Relaxed structures: amorphous Hf2Tm2O7 on GaN

The learned potential PET-MAD made the insulator by melting and quenching. DFT then relaxed each cell, the stacks only partly.

A cell of the glass alone (18 Hf, 63 O and 18 Tm atoms), relaxed in r2SCAN:
99
Lattice="10.9564 -0.2448 0.1929 -0.2448 10.8249 -0.1805 0.1929 -0.1805 10.8466" pbc="T T T"
O 7.459 7.59 0.051
O 2.91 9.444 0.175
Hf 1.18 5.644 0.274
O 0.14 9.634 0.389
Hf 7.337 1.748 0.668
Tm 6.012 5.92 0.695
Hf 10.488 0.369 0.753
O 9.412 2.442 0.787
Tm 3.793 3.109 0.813
Hf 7.183 9.32 0.924
O 5.368 1.581 1.101
Hf 9.106 4.453 1.44
O 2.185 7.1 1.429
O 8.447 0.254 1.511
O 5.298 9.564 1.46
O 2.178 4.507 1.585
O 10.516 6.014 1.672
Hf 1.507 8.971 1.669
O 4.821 4.587 2.103
O 7.48 3.008 2.246
O 2.707 2.043 2.313
O 7.663 5.609 2.444
O 5.413 7.127 2.563
O 7.951 8.778 2.68
O 10.769 0.449 2.813
Hf 3.329 5.825 2.874
O 2.761 9.878 3.005
O 10.169 3.881 3.059
Tm 1.203 3.261 3.303
O 0.395 8.48 3.302
Tm 9.124 1.851 3.364
Hf 4.698 8.948 3.411
Hf 7.263 7.141 3.747
Tm 6.372 4.157 3.831
Tm 3.597 1.102 3.937
O 1.671 5.304 3.911
Tm 10.716 6.018 3.966
O 3.223 7.557 4.012
Tm 9.542 9.579 4.089
O 5.391 -0.038 4.152
O 8.432 0.302 4.707
O 9.082 7.487 4.694
O 5.11 2.588 4.8
O 7.905 2.964 4.794
O 4.233 5.205 4.782
O 5.99 8.268 4.902
Tm 1.687 9.045 4.966
O 10.582 2.281 5.055
O 2.35 2.682 5.051
O 7.142 5.73 5.18
Tm 6.636 1.126 5.472
O 2.627 0.175 5.693
O 10.08 5.063 5.95
Hf 3.374 6.727 5.961
O 1.424 7.101 6.029
O 10.814 9.78 5.994
Hf 3.874 3.502 6.128
O 3.699 8.903 6.105
Tm 0.829 1.43 6.268
Hf 9.186 3.105 6.334
Tm 8.563 6.661 6.647
O 2.804 5.028 7.096
Tm 5.831 8.666 7.058
O 6.01 -0.045 7.18
O 7.335 2.449 7.182
Hf 3.26 10.571 7.328
O 3.603 1.928 7.444
Tm 0.626 5.563 7.436
O 7.947 8.863 7.416
O 9.728 1.414 7.505
O 5.266 4.211 7.534
O 0.877 3.223 7.849
O 4.327 7.023 7.781
O 1.547 0.479 8.124
O 1.997 9 8.129
O 9.169 4.139 8.188
O 10.216 7.049 8.183
Tm 10.791 9.274 8.153
O 7.351 5.907 8.344
Tm 8.008 0.224 8.355
Hf 7.025 3.864 8.65
O 4.508 9.545 8.84
Hf 4.119 5.182 8.92
Hf 2.235 2.177 9.051
Tm 10.092 2.567 9.445
O 1.915 6.412 9.369
Hf 3.214 8.031 9.416
O 7.828 2.109 9.63
O 9.8 -0.288 9.741
Tm 8.974 6.182 9.726
O 2.775 3.979 9.932
O 3.716 1.201 10.098
O 5.466 4.1 10.098
O 4.525 6.597 10.329
O 6.926 -0.317 10.394
O 0.869 1.787 10.446
O 10.625 4.543 10.396
O 7.932 4.581 10.715
Hf 4.897 -0.242 10.872

A cell of the glass alone (18 Hf, 63 O and 18 Tm atoms), relaxed in r2SCAN:
99
Lattice="10.7298 -0.0248 0.3207 -0.0248 10.9367 -0.0911 0.3207 -0.0911 11.1778" pbc="T T T"
O 2.382 5.187 0.131
Hf 4.47 5.793 0.615
O 4.431 3.642 0.731
O 8.453 8.319 0.733
O 4.054 0.952 0.863
Tm 0.423 4.339 0.88
O 6.22 6.68 1.055
O 1.283 7.947 1.088
O 7.007 1.823 1.231
Tm 1.026 10.2 1.378
O 3.24 9.469 1.595
O 6.159 9.827 1.565
O 8.926 3.999 1.707
Hf 10.039 7.253 1.745
Hf 2.972 2.518 1.77
O 3.839 6.301 2.447
Hf 7.072 8.186 2.491
O 2.051 0.847 2.552
O 1.214 3.276 2.618
O 0.295 5.877 2.618
O 10.147 8.977 2.594
Tm 4.436 0.064 2.801
O 8.381 6.597 2.834
Tm 2.534 7.95 2.879
O 10.143 0.552 2.989
Tm 7.919 0.845 3.057
O 4.104 2.251 3.367
Hf 7.984 4.624 3.399
Hf 0.595 1.711 3.756
O 7.85 9.62 3.797
O 8.327 2.68 4.032
O 6.098 4.452 3.986
O 1.426 9.487 3.992
O 6.01 7.689 4.086
O 6.109 0.659 4.166
O 4.052 9.4 4.213
Tm 4.773 6.012 4.405
Hf 0.35 5.557 4.621
Tm 9.958 9.478 4.594
O 2.415 5.791 4.814
O 9.096 4.859 5.044
O 1.781 0.985 5.247
Tm 5.173 2.35 5.219
O 0.351 3.246 5.344
O 10.664 7.418 5.303
Tm 6.095 9.697 5.265
Hf 2.689 10.097 5.486
O 9.542 0.848 5.597
Hf 8.853 2.959 6.028
O 4.449 0.334 6.215
O 3.277 3.262 6.251
O 8.945 8.884 6.545
O 6.876 2.939 6.562
O 4.523 5.895 6.563
Hf 1.54 2.196 6.828
Hf 2.698 5.135 6.771
O 0.682 5.818 6.869
O 2.795 8.725 6.869
O 0.463 9.877 6.892
O 5.818 8.651 7.17
O 7.244 10.822 7.219
Hf 10.704 7.804 7.381
Hf 9.34 -0.024 7.498
O 8.996 4.072 7.672
O 2.198 0.774 8.108
O 10.416 1.604 8.096
Hf 7.605 8.411 8.052
Tm 5.285 0.222 8.227
O 1.753 3.593 8.365
O 6.852 6.476 8.413
Tm 4.79 7.091 8.387
Tm 6.962 4.221 8.46
O 9.306 7.062 8.605
Hf 2.053 9.765 8.569
O 2.937 5.78 8.695
O 1.088 8.007 8.804
Tm 10.29 4.955 9.04
O 3.968 9.626 9.133
O 8.959 9.802 9.051
O 4.584 2.217 9.272
Hf 3.362 3.818 9.745
Tm 0.737 1.491 9.821
O 7.271 2.531 9.799
O 5.144 4.937 9.759
O 6.798 8.552 9.958
O 6.201 0.076 10.245
O 8.361 4.738 10.181
Tm 2.036 6.949 10.392
O 1.363 10.435 10.408
O 10.562 3.384 10.573
Tm 7.911 6.747 10.552
O 4.207 7.33 10.678
Tm 8.094 10.213 10.912
Hf 5.766 1.906 10.997
O 9.558 0.986 11.094
O 2.205 2.596 11.083
Tm 4.929 9.384 11.079
Hf 8.705 2.861 11.199
O 10.762 6.064 11.196

A cell of the glass alone (18 Hf, 63 O and 18 Tm atoms), relaxed in r2SCAN:
99
Lattice="10.6927 -0.2344 -0.0348 -0.2344 11.1332 0.129 -0.0348 0.129 11.0777" pbc="T T T"
Hf 1.808 5.717 0.181
O 0.856 10.651 0.248
O 8.551 9.905 0.314
Hf 6.853 3.894 0.352
Tm 10.393 8.466 0.371
O 1.94 3.496 0.45
Hf 10.423 3.075 0.6
O 5.18 5.206 0.619
O 6.056 8.293 0.795
O 0.362 6.803 1.072
O 3.38 9.057 1.521
Hf 10.241 0.099 1.562
Hf 3.872 3.437 1.629
Hf 2.391 10.749 1.661
O 7.858 4.966 1.848
O 2.895 5.363 1.821
O 3.527 1.459 1.93
O 8.737 7.844 1.899
O 9.234 2.009 2.045
Tm 4.325 7.048 1.956
O 5.952 3.147 2.237
Hf 7.225 9.34 2.153
O 0.02 4.417 2.389
Hf 9.491 6.117 2.422
O 0.481 9.73 2.429
O 0.959 1.359 2.54
O 5.865 10.867 2.6
O 8.495 10.747 2.923
Tm 7.355 1.406 2.97
O 3.122 3.449 3.548
Tm 6.757 4.67 3.709
Tm 1.752 5.216 3.726
O 5.137 6.025 3.705
O 2.782 7.212 3.674
O 2.731 10.587 3.727
O 0.149 6.821 3.839
O 6.446 8.604 3.836
Hf 2.764 1.478 3.905
Tm 10.331 2.525 3.988
Tm 1.375 8.733 4.242
O 8.23 3.117 4.335
O 8.213 6.267 4.38
Tm 5.004 10.522 4.602
O 7.041 0.831 5.101
O 1.3 1.795 5.14
O 4.262 1.321 5.218
O 0.277 4.427 5.202
Hf 4.047 6.853 5.232
O 3.816 8.882 5.444
Hf 7.441 7.955 5.462
O 2.982 5.182 5.635
Tm 9.98 5.957 5.766
O 8.876 9.335 5.822
O 6.172 3.867 5.909
O 9.473 1.415 6.09
O 0.576 7.949 6.1
Hf 7.814 2.642 6.295
O 5.821 7.02 6.266
O 6.276 9.644 6.418
Tm 4.151 3.136 6.506
Hf 7.872 10.844 6.688
Tm 0.701 1.716 7.101
O 8.379 6.947 7.119
O 3.297 7.089 7.331
Tm 6.65 5.411 7.424
O 2.147 3.482 7.469
O 8.5 4.18 7.48
Hf 2.082 5.543 7.501
Tm 4.532 8.8 7.478
O 0.539 10.728 7.601
Tm 10.155 8.553 7.694
O 7.524 1.312 7.856
O 0.139 5.973 7.89
O 4.678 4.795 8.056
O 4.371 1.93 8.316
O 8.395 9.942 8.522
O 3.32 9.827 8.804
O 1.439 1.499 9.117
Hf 9.273 5.348 9.219
O 5.495 7.747 9.186
Hf 1.581 10.655 9.357
Tm 2.741 3.043 9.523
O 2.675 5.286 9.464
O 6.809 5.288 9.64
O 0.624 8.883 9.552
Tm 8.302 0.597 9.825
Hf 4.712 5.949 9.776
Hf 5.212 1.224 9.943
O 9.032 7.216 9.91
Tm 7.364 8.588 9.999
O 6.036 10.577 9.988
O 0.2 4.947 10.285
O 8.725 3.939 10.692
Tm 4.32 9.259 10.689
O 3.654 0.189 10.757
O 6.92 1.98 10.815
O 4.558 3.017 10.799
O 10.014 1.39 10.881
O 3.395 7.182 10.899

A cell of the glass alone (18 Hf, 63 O and 18 Tm atoms), relaxed in r2SCAN:
99
Lattice="11.1164 0.126 0.0812 0.126 10.8822 0.2399 0.0812 0.2399 11.2046" pbc="T T T"
O 2.473 0.753 0.122
Hf 5.02 8.369 0.34
Tm 8.21 6.734 0.353
Hf 4.451 1.225 0.513
Tm 3.313 4.819 0.518
Hf 9.396 10.591 0.508
Hf 7.653 3.356 0.56
Hf 1.455 7.526 0.554
O 0.097 0.261 0.659
O 4.682 6.345 0.826
O 9.583 8.523 0.79
O 5.305 10.204 1.136
Tm 10.954 4.784 1.251
O 3.176 8.428 1.338
O 6.214 2.107 1.433
O 7.157 5.027 1.782
O 1.752 5.616 1.837
O 6.509 7.842 1.834
Hf 1.454 1.092 1.942
O 3.675 1.459 2.4
O 4.504 4.332 2.501
O 0.761 8.158 2.454
Hf 5.541 6.136 2.64
O 9.412 6.404 2.558
O 8.68 10.293 2.583
O 1.335 3.063 2.721
O 9.649 3.605 2.667
Hf 9.921 8.313 2.791
Tm 6.462 9.775 2.925
Hf 5.458 2.63 3.306
O 10.751 1.213 3.39
Hf 2.753 8.411 3.386
O 2.067 10.508 3.399
Hf 8.296 4.912 3.678
Tm 8.435 1.084 3.791
Tm 2.75 4.514 3.793
O 3.811 6.645 3.822
O 6.075 0.744 3.853
O 7.336 3.105 3.948
O 4.513 9.283 3.908
Hf 10.973 3.126 4.294
O 6.717 5.992 4.296
Tm 3.753 0.416 4.473
O 3.921 2.766 4.632
O 10.175 8.755 4.69
O 7.144 8.869 4.761
Tm 0.415 10.425 5.035
O 9.711 4.588 5.104
O 1.959 8.669 5.197
O 1.199 4.206 5.297
O 9.217 10.909 5.686
O 2.093 0.403 5.813
Tm 5.3 8.139 5.753
O 11.002 1.927 5.912
Hf 8.64 8.814 6.075
O 4.468 10.075 6.541
O 9.281 6.931 6.557
Hf 10.73 5.469 6.765
Tm 1.799 2.357 6.945
Hf 2.47 9.343 7.064
O 3.68 7.689 7.253
O 6.824 7.944 7.264
O 0.47 9.645 7.296
Tm 9.968 0.595 7.472
O 3.866 2.099 7.62
O 0.586 6.734 7.941
O 9.026 9.528 7.927
O 0.79 4.126 7.96
O 9.439 4.778 8.052
Tm 7.8 6.122 8.112
O 6.691 11.041 8.136
Hf 4.586 0.242 8.154
O 5.819 5.331 8.161
O 8.921 2.133 8.34
O 0.603 1.603 8.621
O 2.737 10.552 8.749
Tm 4.574 6.842 8.945
Tm 4.87 3.525 8.975
O 3.33 4.959 9.105
Tm 10.622 8.495 9.092
Tm 7.226 9.123 9.094
Tm 10.256 3.349 9.42
Hf 1.419 5.518 9.36
Tm 7.354 1.415 9.482
O 8.795 7.435 9.527
O 4.955 9.289 9.617
O 5.191 1.332 9.776
O 10.393 10.697 9.893
O 6.893 3.534 10.046
Hf 1.328 11.076 10.187
O 6.44 7.41 10.336
O 2.767 6.848 10.428
O 1.193 9.075 10.353
O 0.94 4.037 10.725
O 0.178 6.572 10.81
O 7.78 10.438 10.751
O 4.229 3.322 11.042
O 8.864 1.991 11.222
O 9.214 4.872 11.152

A cell of the glass alone (18 Hf, 63 O and 18 Tm atoms), relaxed in r2SCAN:
99
Lattice="11.1388 0.3574 0.1495 0.3574 10.7812 0.1905 0.1495 0.1905 11.0119" pbc="T T T"
O 8.859 4.758 0.395
O 8.861 7.499 0.441
O 8.133 10.417 0.359
O 5.989 5.53 0.54
Hf 6.138 10.875 0.541
O 9.663 1.818 0.651
O 0.581 3.533 0.775
O 1.82 0.849 0.967
Tm 5.697 3.435 0.97
O 3.939 7.687 0.973
Hf 7.718 6.069 1.442
O 2.773 4.89 1.493
O 4.465 10.159 1.59
Hf 2.126 6.915 1.776
O 1.832 8.949 1.761
O 6.504 1.332 1.907
Tm 9.352 3.498 2.038
Tm 8.763 0.353 2.151
O 7.274 4.176 2.391
Hf 1.575 3.822 2.776
O 6.327 7.034 2.831
Hf 4.792 8.472 2.794
O 4.889 3.38 2.946
O 10.825 0.531 3.157
O 0.986 5.876 3.233
O 8.844 6.241 3.157
Tm 2.225 10.752 3.157
O 3.568 6.806 3.353
O 9.278 9.379 3.377
O 8.625 2.07 3.507
O 10.791 3.919 3.537
O 6.346 9.541 3.495
O 1.807 2.005 3.603
Hf 6.495 2.175 3.837
Tm 5.473 5.202 3.78
Tm 7.917 8.038 4.16
O 3.885 9.438 4.376
Tm 10.245 5.709 4.633
O 4.672 1.379 4.716
O 2.312 4.212 4.677
O 1.517 8.08 4.65
Tm 10.748 2.063 4.812
Tm 10.849 9.672 4.786
O 7.052 0.543 4.99
Hf 2.398 6.216 4.99
O 6.745 3.801 5.137
O 1.591 10.703 5.319
O 9.926 7.861 5.425
Hf 5.645 10.284 5.396
O 4.359 5.708 5.464
Tm 2.913 2.334 5.557
O 6.507 8.392 5.822
O 9.888 0.465 6.06
O 9.769 3.855 6.08
Hf 2.508 9.123 6.095
O 8.332 6.194 6.248
O 0.375 5.608 6.339
O 0.908 2.183 6.604
Hf 7.821 4.15 6.771
O 2.704 7.07 6.875
O 3.921 10.316 6.934
Tm 8.313 11.111 7.135
O 3.822 3.328 7.29
Hf 9.975 7.167 7.322
Tm 4.251 5.426 7.505
Hf 6.959 7.277 7.457
O 1.105 9.096 7.528
O 6.289 10.623 7.536
Hf 11.166 4.153 7.732
O 6.366 5.267 7.717
O 8.519 8.699 7.711
O 7.842 2.405 7.785
Tm 11.155 0.635 7.92
O 5.131 7.765 8.142
O 9.594 5.362 8.371
Hf 4.898 9.737 8.629
Tm 1.747 7.432 8.884
O 0.988 5.037 8.973
O 9.491 10.83 9.025
Tm 4.256 2.359 9.121
O 10.547 2.625 9.076
O 10.54 7.884 9.163
O 7.409 7.253 9.441
O 3.46 6.053 9.474
O 2.147 2.748 9.647
O 3.236 8.846 9.6
Tm 8.535 1.809 9.832
O 4.112 0.368 9.912
Hf 8.519 8.912 9.926
O 1.352 10.827 9.989
O 6.344 9.369 10.247
O 6.277 1.99 10.316
Tm 5.204 7.127 10.321
Tm 10.433 6.141 10.429
O 4.278 3.819 10.547
Hf 2.404 4.625 10.548
Hf 0.658 1.865 10.697
O 1.288 6.611 11.058
Hf 2.917 10.082 11.201

A cell of the glass alone (18 Hf, 63 O and 18 Tm atoms), relaxed in r2SCAN:
99
Lattice="10.8752 0.0393 -0.1643 0.0393 11.2284 0.0823 -0.1643 0.0823 11.206" pbc="T T T"
O 5.016 11.05 0.092
O 10.56 6.911 0.387
O 2.284 8.76 0.372
Tm 9.487 11.182 0.382
O 9.829 4.322 0.597
Hf 1.557 1.717 0.691
Tm 5.715 1.78 0.727
O 3.217 5.075 0.71
Tm 6.395 9.57 0.672
Tm 3.673 7.264 0.927
O 7.419 0.484 1.099
Hf 8.931 5.942 1.308
O 3.49 1.571 1.418
Tm 3.362 10.517 1.433
Hf 0.552 8.47 1.563
O 1.233 11.04 1.645
O 9.673 9.534 1.848
O 1.152 3.236 1.911
O 4.657 8.759 2.117
O 9.669 1.208 2.244
O 1.927 6.816 2.325
O 8.193 4.617 2.63
Hf 2.136 4.818 2.611
O 7.097 9.763 2.698
Tm 10.016 3.315 2.832
O 6.072 2.169 2.92
O 9.517 7.101 2.902
Hf 7.691 0.687 3.159
Tm 3.709 1.84 3.539
O 0.851 8.867 3.495
O 3.964 10.905 3.47
Tm 0.3 11.026 3.618
O 0.449 4.925 3.697
Hf 8.678 8.813 3.684
O 3.526 4.127 3.813
Hf 5.374 9.477 3.943
O 1.616 1.48 4.171
O 8.539 2.271 4.283
Tm 6.961 3.898 4.294
O 9.13 10.713 4.363
Tm 0.303 6.931 4.512
O 6.995 8.076 4.554
O 6.343 11.134 4.654
O 5.595 5.268 5.435
O 9.788 8.473 5.369
O 4.524 8.485 5.501
O 3.739 2.236 5.691
O 8.563 4.401 5.733
O 0.748 10.724 5.733
Hf 3.939 4.313 5.969
O 6.524 2.585 6.052
Hf 1.806 1.107 6.179
Tm 5.417 0.771 6.279
O 2.623 5.749 6.287
Tm 6.178 7.143 6.261
Hf 8.627 2.41 6.35
O -0.058 6.113 6.492
Hf 9.923 10.217 6.473
O 10.68 2.086 6.598
O 8.393 0.37 6.756
O 3.429 11.076 6.826
Hf 3.971 9.156 7.403
Tm 9.2 5.361 7.529
O 5.792 9.992 7.488
Hf 1.424 6.562 7.685
O 1.832 8.474 7.836
O 4.34 4.026 7.934
O 2.305 1.923 7.999
O 4.889 7.394 8.046
O 7.543 6.702 8.06
O 9.105 9.214 8.106
O 7.936 3.452 8.189
O 0.38 10.917 8.297
O 5.808 1.224 8.401
Tm 7.512 10.761 8.622
Hf 6.011 3.172 8.804
Tm 0.44 1.875 8.89
O 10.516 6.728 8.918
O 10.308 4.014 8.954
Tm 3.755 0.714 9.146
O 2.145 5.712 9.333
O 3.442 9.82 9.26
O 8.533 0.949 9.642
Hf 6.095 6.818 9.571
Hf 1.438 9.808 9.559
Hf 9.245 8.12 9.791
Hf 3.414 4.302 10.024
O 5.343 5.107 9.983
O 4.363 2.547 10.167
Tm 8.807 2.982 10.227
O 1.912 0.4 10.316
O 1.696 3.254 10.431
O 7.775 9.482 10.41
Tm 0.389 5.164 10.569
O 10.593 9.443 10.564
O 6.791 3.08 10.68
O 10.489 1.757 10.869
O 7.851 6.764 10.862
O 5.227 7.902 10.961

A periodic stack with two interfaces, and hydrogen caps where the channel is cut (120 Ga, 18 H, 18 Hf, 120 N, 72 O and 18 Tm atoms), relaxed in r2SCAN:
366
Lattice="9.5674 5.5237 0 -9.5674 5.5237 0 0 0 44.5599" pbc="T T T"
Ga -3.229 5.498 0.017
Ga 6.384 5.558 0.003
Ga -0.014 0.047 0.051
Ga -1.618 8.292 0.138
Ga 1.579 8.285 0.051
Ga 4.773 2.772 0.326
N 3.161 1.839 0.591
N -3.188 1.875 0.628
N -0.011 1.878 0.641
N -4.819 4.576 0.637
N 1.562 4.62 0.617
N 3.167 7.346 0.645
N -7.991 4.627 0.655
N -1.622 4.612 0.653
N 4.797 4.62 0.666
N 7.96 4.627 0.661
N -3.212 7.357 0.702
N -0.012 7.372 0.681
Ga 3.163 1.83 2.603
Ga -3.184 1.857 2.576
Ga -0.006 1.852 2.58
Ga -7.977 4.606 2.595
Ga -4.789 4.595 2.584
Ga -1.594 4.597 2.583
Ga 1.587 4.606 2.569
Ga 4.787 4.626 2.63
Ga 7.972 4.614 2.608
Ga 0.008 7.358 2.612
Ga 3.188 7.364 2.587
Ga -3.181 7.353 2.654
N 0 0 3.237
N -4.784 2.762 3.237
N -1.595 2.762 3.237
N 1.595 2.762 3.237
N 4.784 2.762 3.237
N -6.378 5.524 3.237
N -3.189 5.524 3.237
N 0 5.524 3.237
N 3.189 5.524 3.237
N 6.378 5.524 3.237
N -1.595 8.286 3.237
N 1.595 8.286 3.237
Ga 0 0 5.194
Ga -4.784 2.762 5.194
Ga -1.595 2.762 5.194
Ga 1.595 2.762 5.194
Ga 4.784 2.762 5.194
Ga -6.378 5.524 5.194
Ga -3.189 5.524 5.194
Ga 0 5.524 5.194
Ga 3.189 5.524 5.194
Ga 6.378 5.524 5.194
Ga -1.595 8.286 5.194
Ga 1.595 8.286 5.194
N -3.189 1.841 5.835
N 0 1.841 5.835
N 3.189 1.841 5.835
N -7.973 4.603 5.835
N -4.784 4.603 5.835
N -1.595 4.603 5.835
N 1.595 4.603 5.835
N 4.784 4.603 5.835
N 7.973 4.603 5.835
N -3.189 7.365 5.835
N 0 7.365 5.835
N 3.189 7.365 5.835
Ga -3.189 1.841 7.792
Ga 0 1.841 7.792
Ga 3.189 1.841 7.792
Ga -7.973 4.603 7.792
Ga -4.784 4.603 7.792
Ga -1.595 4.603 7.792
Ga 1.595 4.603 7.792
Ga 4.784 4.603 7.792
Ga 7.973 4.603 7.792
Ga -3.189 7.365 7.792
Ga 0 7.365 7.792
Ga 3.189 7.365 7.792
N 0 0 8.432
N -4.784 2.762 8.432
N -1.595 2.762 8.432
N 1.595 2.762 8.432
N 4.784 2.762 8.432
N -6.378 5.524 8.432
N -3.189 5.524 8.432
N 0 5.524 8.432
N 3.189 5.524 8.432
N 6.378 5.524 8.432
N -1.595 8.286 8.432
N 1.595 8.286 8.432
Ga 0 0 10.389
Ga -4.784 2.762 10.389
Ga -1.595 2.762 10.389
Ga 1.595 2.762 10.389
Ga 4.784 2.762 10.389
Ga -6.378 5.524 10.389
Ga -3.189 5.524 10.389
Ga 0 5.524 10.389
Ga 3.189 5.524 10.389
Ga 6.378 5.524 10.389
Ga -1.595 8.286 10.389
Ga 1.595 8.286 10.389
N -3.189 1.841 11.029
N 0 1.841 11.029
N 3.189 1.841 11.029
N -7.973 4.603 11.029
N -4.784 4.603 11.029
N -1.595 4.603 11.029
N 1.595 4.603 11.029
N 4.784 4.603 11.029
N 7.973 4.603 11.029
N -3.189 7.365 11.029
N 0 7.365 11.029
N 3.189 7.365 11.029
H -3.189 1.841 12.049
H 0 1.841 12.049
H 3.189 1.841 12.049
H -7.973 4.603 12.049
H -1.595 4.603 12.049
H 4.784 4.603 12.049
H -3.189 7.365 12.049
H 0 7.365 12.049
H 3.189 7.365 12.049
H -3.189 1.841 16.009
H 0 1.841 16.009
H 3.189 1.841 16.009
H -7.973 4.603 16.009
H -1.595 4.603 16.009
H 4.784 4.603 16.009
H -3.189 7.365 16.009
H 0 7.365 16.009
H 3.189 7.365 16.009
N -3.189 1.841 17.029
N 0 1.841 17.029
N 3.189 1.841 17.029
N -7.973 4.603 17.029
N -4.784 4.603 17.029
N -1.595 4.603 17.029
N 1.595 4.603 17.029
N 4.784 4.603 17.029
N 7.973 4.603 17.029
N -3.189 7.365 17.029
N 0 7.365 17.029
N 3.189 7.365 17.029
Ga 0 0 17.669
Ga -4.784 2.762 17.669
Ga -1.595 2.762 17.669
Ga 1.595 2.762 17.669
Ga 4.784 2.762 17.669
Ga -6.378 5.524 17.669
Ga -3.189 5.524 17.669
Ga 0 5.524 17.669
Ga 3.189 5.524 17.669
Ga 6.378 5.524 17.669
Ga -1.595 8.286 17.669
Ga 1.595 8.286 17.669
N 0 0 19.626
N -4.784 2.762 19.626
N -1.595 2.762 19.626
N 1.595 2.762 19.626
N 4.784 2.762 19.626
N -6.378 5.524 19.626
N -3.189 5.524 19.626
N 0 5.524 19.626
N 3.189 5.524 19.626
N 6.378 5.524 19.626
N -1.595 8.286 19.626
N 1.595 8.286 19.626
Ga -3.189 1.841 20.266
Ga 0 1.841 20.266
Ga 3.189 1.841 20.266
Ga -7.973 4.603 20.266
Ga -4.784 4.603 20.266
Ga -1.595 4.603 20.266
Ga 1.595 4.603 20.266
Ga 4.784 4.603 20.266
Ga 7.973 4.603 20.266
Ga -3.189 7.365 20.266
Ga 0 7.365 20.266
Ga 3.189 7.365 20.266
N -3.189 1.841 22.223
N 0 1.841 22.223
N 3.189 1.841 22.223
N -7.973 4.603 22.223
N -4.784 4.603 22.223
N -1.595 4.603 22.223
N 1.595 4.603 22.223
N 4.784 4.603 22.223
N 7.973 4.603 22.223
N -3.189 7.365 22.223
N 0 7.365 22.223
N 3.189 7.365 22.223
Ga 0 0 22.863
Ga -4.784 2.762 22.863
Ga -1.595 2.762 22.863
Ga 1.595 2.762 22.863
Ga 4.784 2.762 22.863
Ga -6.378 5.524 22.863
Ga -3.189 5.524 22.863
Ga 0 5.524 22.863
Ga 3.189 5.524 22.863
Ga 6.378 5.524 22.863
Ga -1.595 8.286 22.863
Ga 1.595 8.286 22.863
N 0 0 24.82
N -4.784 2.762 24.82
N -1.595 2.762 24.82
N 1.595 2.762 24.82
N 4.784 2.762 24.82
N -6.378 5.524 24.82
N -3.189 5.524 24.82
N 0 5.524 24.82
N 3.189 5.524 24.82
N 6.378 5.524 24.82
N -1.595 8.286 24.82
N 1.595 8.286 24.82
Ga -3.179 1.848 25.444
Ga -7.96 4.597 25.448
Ga 3.195 1.847 25.488
Ga -0.003 1.855 25.456
Ga -4.776 4.608 25.453
Ga -1.592 4.6 25.478
Ga 1.59 4.602 25.475
Ga 4.778 4.594 25.466
Ga 7.968 4.601 25.471
Ga -3.19 7.372 25.468
Ga 0.005 7.36 25.494
Ga 3.176 7.355 25.471
N -3.173 1.857 27.371
N -0.006 1.871 27.39
N -7.925 4.598 27.373
N -4.74 4.604 27.384
N -1.58 4.588 27.422
N 1.573 4.578 27.425
N 4.773 4.575 27.4
N 7.97 4.619 27.439
N 3.153 7.319 27.417
N -3.166 7.385 27.398
N 3.211 1.858 27.451
N 0.021 7.342 27.465
Ga -9.511 5.549 27.93
Ga 4.765 8.263 27.938
Ga -6.326 5.524 28.034
Ga -3.146 5.552 28.031
Ga 6.322 5.556 27.978
Ga 1.591 2.737 28.05
Ga -1.611 2.752 28.115
Ga -0.01 5.488 28.093
Ga 3.17 5.461 28.072
Ga -4.734 8.276 28.14
Ga -1.573 8.275 28.065
Ga 1.612 8.313 28.106
O -9.42 5.595 29.744
O 4.694 8.154 29.744
O -6.17 5.406 29.846
O 6.219 5.681 29.831
O 3.191 5.189 29.903
O -3.081 5.672 29.853
O -1.535 8.38 29.915
O 1.519 8.481 29.948
O -1.503 2.805 29.966
O 1.527 2.76 29.951
O 0.024 5.324 30.001
O -4.622 8.22 29.986
Tm 7.941 4.879 30.587
Tm -4.463 4.383 30.817
Hf 0.031 3.54 30.973
Tm -7.868 4.93 31.039
Tm 4.541 6.44 30.958
Tm 3.309 3.342 31.179
Tm 0.789 6.979 31.22
Tm -2.972 7.314 31.268
O 2.68 6.788 32.221
O 1.454 4.289 32.311
O -6.082 4.554 32.255
O -2.494 9.412 32.332
O 9.204 5.39 32.411
O -3.778 5.643 32.496
O -7.395 6.769 32.506
O -0.923 7.269 32.504
O 5.159 8.037 32.503
O 4.428 4.934 32.594
O -4.83 7.973 32.791
O 1.268 8.823 32.799
O -0.667 2.681 32.937
Hf 3.217 8.381 33.326
Hf -5.463 6.135 33.415
Hf -0.712 9.06 33.404
Tm -2.703 2.297 33.678
Hf 0.574 1.124 33.755
Hf 5.685 3.963 33.834
Tm 2.585 5.241 33.835
O 6.318 6.01 34.659
O -5.784 4.379 34.827
O 3.252 7.061 34.83
O 0.291 10.373 34.849
O -2.104 9.071 34.889
O -2.744 3.968 35.03
O 2.259 1.351 35.136
O 4.07 4.057 35.227
O -4.466 6.671 35.217
Tm -0.614 3.927 35.337
O -0.667 1.798 35.42
O 1.165 5.09 35.536
Hf -4.186 4.804 36.182
Tm -7.532 4.882 36.208
Tm 7.98 5.31 36.173
Tm 4.683 6.274 36.197
Hf 3.72 2.291 36.316
O -4.596 2.856 37.09
O 5.959 4.954 37.191
O -5.839 5.764 37.254
O -0.409 3.991 37.414
O 2.219 3.168 37.501
Hf 1.263 5.222 37.58
O -9.089 5.435 37.567
O -3.127 5.689 37.71
O 2.147 8.812 37.719
O 3.207 6.109 37.845
O 0.148 6.84 37.949
Tm -0.045 1.96 38.144
O 7.744 6.422 38.111
O -4.891 8.128 38.071
O -1.768 8.842 38.255
Hf 3.675 8.062 38.582
Hf -1.715 6.724 38.733
Tm 0.314 9.134 38.77
Hf 6.669 4.951 39.005
Tm -4.854 6.161 39.174
Hf 3.344 3.557 39.264
O 1.568 4.477 39.63
O -5.455 4.171 39.861
O 4.829 4.66 40.118
O 3.125 1.822 40.159
O -1.281 5.252 40.196
O -3.159 7.074 40.179
O 6.28 6.793 40.314
O -0.072 1.969 40.369
O -0.512 7.781 40.444
O 8.244 4.858 40.492
O 3.289 7.313 40.49
O 1.419 9.918 40.595
Tm 0.2 4.056 41.283
Tm 1.675 1.019 41.484
Hf -1.701 1.157 41.488
Hf 4.646 6.179 41.543
Hf 3.16 9.106 41.576
Hf -1.932 6.481 41.705
Hf -0.189 9.194 41.775
O -1.462 2.794 42.643
O -0.13 0.083 42.729
O 1.498 2.776 42.657
O -6.48 5.347 42.677
O -0.286 5.599 42.725
O 6.39 5.788 42.734
O 4.533 8.084 42.701
O 3.423 5.276 42.763
O -3.323 5.692 42.795
O 1.498 8.46 42.771
O -1.631 8.24 42.858
Ga -1.597 2.805 44.483
Ga 1.556 2.806 44.477
Ga -6.383 5.494 44.523
Ga -0.045 5.547 44.54
Ga 3.164 5.506 44.53
Ga 4.764 8.256 44.539
